Relaxed structures: Fm-3m ZrN(100) on P4/mmm Ba2Nb5O9(001)

8 cells of ZrN(100) on 5 of Ba2Nb5O9(001), with [010] along [120]; the film is strained by +1.7% and +1.7% in the plane and −0.4% along its normal. The learned potential PET-MAD placed the film on the substrate, for up to three pairs of terminations. DFT then relaxed up to 6 Å on each side of the interface, with the rest of the substrate held and the rest of the film rigid, and the same atoms of each slab alone.

The interface (10 Ba, 48 N, 25 Nb, 45 O and 48 Zr atoms), relaxed in r2SCAN+rVV10:
176
Lattice="4.1681 8.3361 0 -8.3361 4.1681 0 0 0 38.4" pbc="T T F"
O -2.09 2.077 7.152
O -6.258 6.245 7.152
O -2.09 6.245 7.152
O 2.078 6.245 7.152
O -2.09 10.414 7.152
Ba -8.329 4.166 7.284
Ba -4.161 4.166 7.284
Ba 0.007 4.166 7.284
Ba -4.161 8.334 7.284
Ba 0.007 8.334 7.284
Nb -2.084 2.082 9.13
O -0.001 2.082 9.113
O -6.25 4.165 9.113
O -2.082 4.165 9.113
Nb -6.252 6.25 9.13
O -4.169 6.25 9.113
Nb -2.084 6.25 9.13
O -0.001 6.25 9.113
Nb 2.084 6.25 9.13
O -6.25 8.332 9.113
O -2.082 8.332 9.113
O 2.086 8.332 9.113
O -4.169 10.418 9.113
Nb -2.084 10.418 9.13
O -0.001 10.418 9.113
O -2.086 2.081 11.104
O -6.254 6.249 11.104
O -2.086 6.249 11.104
O 2.082 6.249 11.104
O -2.086 10.417 11.104
Ba -8.335 4.167 11.253
Ba -4.167 4.167 11.253
Ba 0.001 4.167 11.253
Ba -4.167 8.335 11.253
Ba 0.001 8.335 11.253
O -4.169 2.087 13.142
O -0.001 2.083 13.073
O -6.248 4.167 13.141
O -2.088 4.166 13.141
O 2.081 4.17 13.145
O -4.168 6.246 13.14
O 0.003 6.254 13.145
O -2.084 8.335 13.073
O 2.088 8.331 13.145
O -4.172 10.415 13.145
Nb -2.09 2.084 13.249
Nb -6.247 6.249 13.249
Nb -2.086 6.245 13.249
Nb -2.083 10.424 13.249
Nb 2.084 6.251 13.254
Nb 0 2.083 15.2
O -4.168 4.166 15.248
O -0.004 4.181 15.206
O -4.183 8.331 15.206
Nb -2.084 8.335 15.2
O 0.015 8.339 15.207
O -4.164 12.488 15.206
Nb -6.251 4.168 15.275
Nb -2.085 4.163 15.276
Nb 2.071 4.165 15.26
Nb -4.166 6.25 15.274
Nb 0 6.264 15.26
Nb 2.097 8.335 15.261
Nb -4.166 10.406 15.261
Nb -0.002 10.419 15.277
Nb -2.101 2.009 17.229
O 0.001 2.083 17.183
Nb -2.012 6.235 17.226
Nb -6.232 6.324 17.229
O -2.086 8.336 17.183
Nb -2.159 10.44 17.232
O -2.059 4.103 17.363
O -6.276 4.232 17.366
O 1.872 4.186 17.398
Nb 2.084 6.249 17.358
O -4.103 6.273 17.363
O 0.02 6.464 17.398
O 2.3 8.313 17.397
O -4.189 10.204 17.396
O -0.064 10.393 17.366
N 2.089 6.241 19.649
Zr 1.122 4.059 19.677
Zr -0.094 7.204 19.674
Zr 3.053 8.424 19.674
Zr -4.065 9.441 19.677
N 0.006 2.071 19.847
Zr -2.038 3.284 19.775
N -4.162 4.157 19.843
Zr -6.285 5.03 19.771
N -0.998 5.207 19.808
Zr -3.289 6.279 19.774
N -5.217 7.316 19.803
N -2.079 8.325 19.847
N 1.058 9.33 19.805
Zr -0.867 10.368 19.772
N -3.152 11.437 19.8
N 1.052 4.14 21.912
N -0.01 7.278 21.912
N 3.128 8.339 21.91
N -4.147 9.37 21.91
Zr 0.006 2.07 22.032
N -2.073 3.117 21.971
N -6.25 5.194 21.97
Zr -1.023 5.219 22.034
N -3.124 6.245 21.971
Zr 2.091 6.241 22.001
Zr -5.225 7.295 22.033
Zr -2.079 8.324 22.032
Zr 1.069 9.353 22.033
N -1.032 10.403 21.97
Zr -3.133 11.43 22.032
Zr -4.163 4.156 22.084
N 0.006 2.072 24.285
Zr -2.078 3.114 24.285
N -4.162 4.156 24.285
Zr 1.048 4.156 24.285
Zr -6.246 5.198 24.285
N -1.036 5.198 24.285
Zr -3.12 6.24 24.285
N 2.09 6.24 24.285
N -5.204 7.282 24.285
Zr 0.006 7.282 24.285
N -2.078 8.324 24.285
Zr 3.132 8.324 24.285
Zr -4.162 9.366 24.285
N 1.048 9.366 24.285
Zr -1.036 10.408 24.285
N -3.12 11.45 24.285
Zr 0.006 2.072 26.567
N -2.078 3.114 26.567
Zr -4.162 4.156 26.567
N 1.048 4.156 26.567
N -6.246 5.198 26.567
Zr -1.036 5.198 26.567
N -3.12 6.24 26.567
Zr 2.09 6.24 26.567
Zr -5.204 7.282 26.567
N 0.006 7.282 26.567
Zr -2.078 8.324 26.567
N 3.132 8.324 26.567
N -4.162 9.366 26.567
Zr 1.048 9.366 26.567
N -1.036 10.408 26.567
Zr -3.12 11.45 26.567
Zr -2.078 3.114 28.832
Zr 1.048 4.155 28.832
Zr -6.246 5.197 28.832
Zr -3.12 6.24 28.832
Zr 0.006 7.282 28.832
Zr 3.132 8.323 28.832
Zr -4.162 9.366 28.832
Zr -1.036 10.408 28.832
N 0.007 2.072 28.866
N -4.161 4.156 28.866
N -1.035 5.198 28.866
N 2.091 6.24 28.866
N -5.203 7.282 28.866
N -2.077 8.324 28.866
N 1.049 9.366 28.866
N -3.119 11.45 28.866
Zr 0.007 2.073 31.004
Zr -4.161 4.157 31.004
Zr -1.035 5.199 31.004
Zr 2.091 6.241 31.004
Zr -5.203 7.283 31.004
Zr -2.077 8.325 31.004
Zr 1.049 9.367 31.004
Zr -3.119 11.451 31.004
N -2.074 3.116 31.189
N 1.052 4.158 31.189
N -6.242 5.2 31.189
N -3.116 6.242 31.189
N 0.01 7.284 31.189
N 3.136 8.326 31.189
N -4.158 9.368 31.189
N -1.032 10.41 31.189

The strained slab of Fm-3m ZrN(100) alone (48 N and 48 Zr atoms), relaxed in r2SCAN+rVV10:
96
Lattice="4.1681 8.3361 0 -8.3361 4.1681 0 0 0 25.6" pbc="T T F"
N 0.008 2.076 7.094
N -4.16 4.16 7.094
N -1.034 5.202 7.094
N 2.092 6.244 7.094
N -5.202 7.286 7.094
N -2.076 8.328 7.094
N 1.05 9.37 7.094
N -3.118 11.454 7.094
Zr -2.076 3.118 7.239
Zr 1.05 4.16 7.239
Zr -6.244 5.202 7.239
Zr -3.118 6.244 7.239
Zr 0.008 7.286 7.239
Zr 3.134 8.328 7.239
Zr -4.16 9.37 7.239
Zr -1.034 10.412 7.239
Zr 0.008 2.076 9.435
N -2.076 3.118 9.358
Zr -4.16 4.16 9.435
N 1.05 4.16 9.358
N -6.244 5.202 9.358
Zr -1.034 5.202 9.435
N -3.118 6.244 9.358
Zr 2.092 6.244 9.435
Zr -5.202 7.286 9.435
N 0.008 7.286 9.358
Zr -2.076 8.328 9.435
N 3.134 8.328 9.358
N -4.16 9.37 9.358
Zr 1.05 9.37 9.435
N -1.034 10.412 9.358
Zr -3.118 11.454 9.435
N 0.008 2.076 11.659
Zr -2.076 3.118 11.659
N -4.16 4.16 11.659
Zr 1.05 4.16 11.659
Zr -6.244 5.202 11.659
N -1.034 5.202 11.659
Zr -3.118 6.244 11.659
N 2.092 6.244 11.659
N -5.202 7.286 11.659
Zr 0.008 7.286 11.659
N -2.076 8.328 11.659
Zr 3.134 8.328 11.659
Zr -4.16 9.37 11.659
N 1.05 9.37 11.659
Zr -1.034 10.412 11.659
N -3.118 11.454 11.659
Zr 0.008 2.076 13.941
N -2.076 3.118 13.941
Zr -4.16 4.16 13.941
N 1.05 4.16 13.941
N -6.244 5.202 13.941
Zr -1.034 5.202 13.941
N -3.118 6.244 13.941
Zr 2.092 6.244 13.941
Zr -5.202 7.286 13.941
N 0.008 7.286 13.941
Zr -2.076 8.328 13.941
N 3.134 8.328 13.941
N -4.16 9.37 13.941
Zr 1.05 9.37 13.941
N -1.034 10.412 13.941
Zr -3.118 11.454 13.941
N 0.009 2.076 16.239
Zr -2.076 3.118 16.206
N -4.159 4.16 16.239
Zr 1.05 4.16 16.206
Zr -6.244 5.202 16.206
N -1.033 5.202 16.239
Zr -3.118 6.244 16.206
N 2.093 6.244 16.239
N -5.201 7.286 16.239
Zr 0.008 7.286 16.206
N -2.075 8.328 16.239
Zr 3.134 8.328 16.206
Zr -4.16 9.37 16.206
N 1.051 9.37 16.239
Zr -1.034 10.412 16.206
N -3.117 11.454 16.239
Zr 0.009 2.077 18.377
Zr -4.159 4.161 18.377
Zr -1.033 5.203 18.377
Zr 2.093 6.245 18.377
Zr -5.201 7.287 18.377
Zr -2.075 8.329 18.377
Zr 1.051 9.371 18.377
Zr -3.117 11.455 18.377
N -2.073 3.12 18.563
N 1.053 4.162 18.563
N -6.241 5.204 18.563
N -3.115 6.246 18.563
N 0.011 7.288 18.563
N 3.137 8.33 18.563
N -4.157 9.372 18.563
N -1.031 10.414 18.563

The interface (10 Ba, 48 N, 25 Nb, 45 O and 48 Zr atoms), relaxed in r2SCAN+rVV10:
176
Lattice="4.1681 8.3361 0 -8.3361 4.1681 0 0 0 38.4" pbc="T T F"
O -4.167 2.089 6.94
O 0.001 2.089 6.94
O -6.254 4.17 6.938
O -2.086 4.17 6.938
O 2.082 4.17 6.938
O -4.167 6.257 6.94
O 0.001 6.257 6.94
O -2.086 8.338 6.938
O 2.082 8.338 6.938
O -4.167 10.425 6.94
Nb -2.077 2.091 7.055
Nb -6.245 6.259 7.055
Nb -2.078 6.259 7.055
Nb 2.091 6.259 7.055
Nb -2.078 10.427 7.055
Nb -4.167 2.083 8.995
Nb 0.001 2.083 8.995
Nb -6.249 4.161 8.995
Nb -2.081 4.161 8.995
Nb -4.167 6.251 8.995
Nb 0.001 6.251 8.995
Nb -6.249 8.329 8.995
Nb -2.081 8.329 8.995
Nb 2.087 8.329 8.995
Nb -4.167 10.419 8.995
O -8.334 4.167 9.101
O -4.166 4.167 9.101
O 0.002 4.167 9.101
O -4.166 8.335 9.101
O 0.002 8.335 9.101
Nb -2.082 2.085 11.054
Nb -6.25 6.253 11.054
Nb -2.082 6.253 11.054
Nb 2.086 6.253 11.054
Nb -2.082 10.421 11.054
O -4.168 2.084 11.165
O 0 2.084 11.165
O -6.252 4.168 11.165
O -2.084 4.168 11.165
O 2.084 4.168 11.165
O -4.168 6.252 11.165
O 0 6.252 11.165
O -2.084 8.336 11.165
O 2.084 8.336 11.165
O -4.168 10.42 11.165
Ba -4.166 8.335 13.045
Ba -8.324 4.166 13.057
Ba -4.168 4.171 13.06
Ba -0.007 4.171 13.059
Ba -0.002 8.331 13.05
O -2.094 2.071 13.191
O -6.255 6.28 13.192
O -2.093 6.25 13.2
O 2.085 6.259 13.175
O -2.056 10.414 13.187
O -0.016 2.087 15.126
O -2.103 4.126 15.145
O -6.235 4.2 15.149
O 2.088 4.192 15.15
Nb 2.091 6.25 15.15
O 2.086 8.337 15.127
O -4.147 10.404 15.127
Nb -2.084 2.071 15.15
Nb -6.25 6.266 15.17
O -4.193 6.276 15.192
Nb -2.099 6.259 15.198
O 0.007 6.255 15.194
O -2.084 8.329 15.236
Nb -2.074 10.405 15.179
O 0.021 10.397 15.178
Ba -8.289 4.232 17.05
Ba -4.256 8.415 17.047
Ba -4.18 4.108 17.068
Ba -0.096 4.113 17.063
O -2.138 6.058 17.092
O 2.205 6.326 17.089
O -6.396 6.374 17.127
Ba 0.155 8.281 17.071
O -2.045 10.552 17.085
O -2.037 1.983 17.188
N 0.224 0.6 19.884
Zr -1.908 1.737 19.937
N -3.947 2.745 19.902
N -0.776 3.777 19.891
N 2.331 4.739 19.933
N -4.919 5.802 19.94
N 1.239 7.962 19.903
Zr -6.929 6.816 20.033
N -1.819 6.925 20.013
N -2.95 9.982 19.991
Zr -6.035 3.671 20.142
Zr -2.838 4.909 20.144
Zr 3.296 6.802 20.113
Zr 0.242 5.874 20.169
Zr -3.892 7.909 20.236
Zr -0.884 8.983 20.193
Zr 0.19 0.655 22.245
N -1.85 1.683 22.176
N 1.288 2.696 22.219
Zr -3.881 2.721 22.276
N -6.023 3.749 22.262
Zr -0.785 3.694 22.255
N -2.877 4.805 22.268
Zr 2.282 4.777 22.297
Zr -5.01 5.8 22.295
N 0.237 5.846 22.272
Zr -1.817 6.859 22.332
N 3.351 6.871 22.252
N -3.925 7.916 22.32
Zr 1.318 7.976 22.276
N -0.82 8.97 22.292
Zr -2.918 10.053 22.321
N 0.236 0.628 24.529
Zr -1.848 1.67 24.529
N -3.932 2.712 24.529
Zr 1.278 2.712 24.529
Zr -6.016 3.755 24.529
N -0.806 3.755 24.529
Zr -2.89 4.796 24.529
N 2.32 4.796 24.529
N -4.974 5.838 24.529
Zr 0.236 5.838 24.529
N -1.848 6.88 24.529
Zr 3.362 6.88 24.529
Zr -3.932 7.923 24.529
N 1.278 7.923 24.529
Zr -0.806 8.964 24.529
N -2.89 10.007 24.529
Zr 0.236 0.628 26.811
N -1.848 1.67 26.811
Zr -3.932 2.712 26.811
N 1.278 2.712 26.811
N -6.016 3.755 26.811
Zr -0.806 3.755 26.811
N -2.89 4.796 26.811
Zr 2.32 4.796 26.811
Zr -4.974 5.838 26.811
N 0.236 5.838 26.811
Zr -1.848 6.88 26.811
N 3.362 6.88 26.811
N -3.932 7.923 26.811
Zr 1.278 7.923 26.811
N -0.806 8.964 26.811
Zr -2.89 10.007 26.811
N 0.237 0.628 29.11
Zr -1.848 1.67 29.076
N -3.931 2.712 29.11
Zr 1.278 2.712 29.076
Zr -6.016 3.754 29.076
N -0.805 3.754 29.11
Zr -2.89 4.796 29.076
N 2.321 4.796 29.11
N -4.973 5.838 29.11
Zr 0.236 5.838 29.076
N -1.847 6.88 29.11
Zr 3.362 6.88 29.076
Zr -3.932 7.922 29.076
N 1.279 7.922 29.11
Zr -0.806 8.964 29.076
N -2.889 10.006 29.11
Zr 0.237 0.629 31.247
Zr -3.931 2.713 31.247
Zr -0.805 3.756 31.247
Zr 2.321 4.798 31.247
Zr -4.973 5.84 31.247
Zr -1.847 6.882 31.247
Zr 1.279 7.923 31.247
Zr -2.889 10.008 31.247
N -1.845 1.672 31.433
N 1.281 2.714 31.433
N -6.013 3.756 31.433
N -2.887 4.798 31.433
N 0.239 5.84 31.433
N 3.365 6.882 31.433
N -3.929 7.924 31.433
N -0.803 8.966 31.433
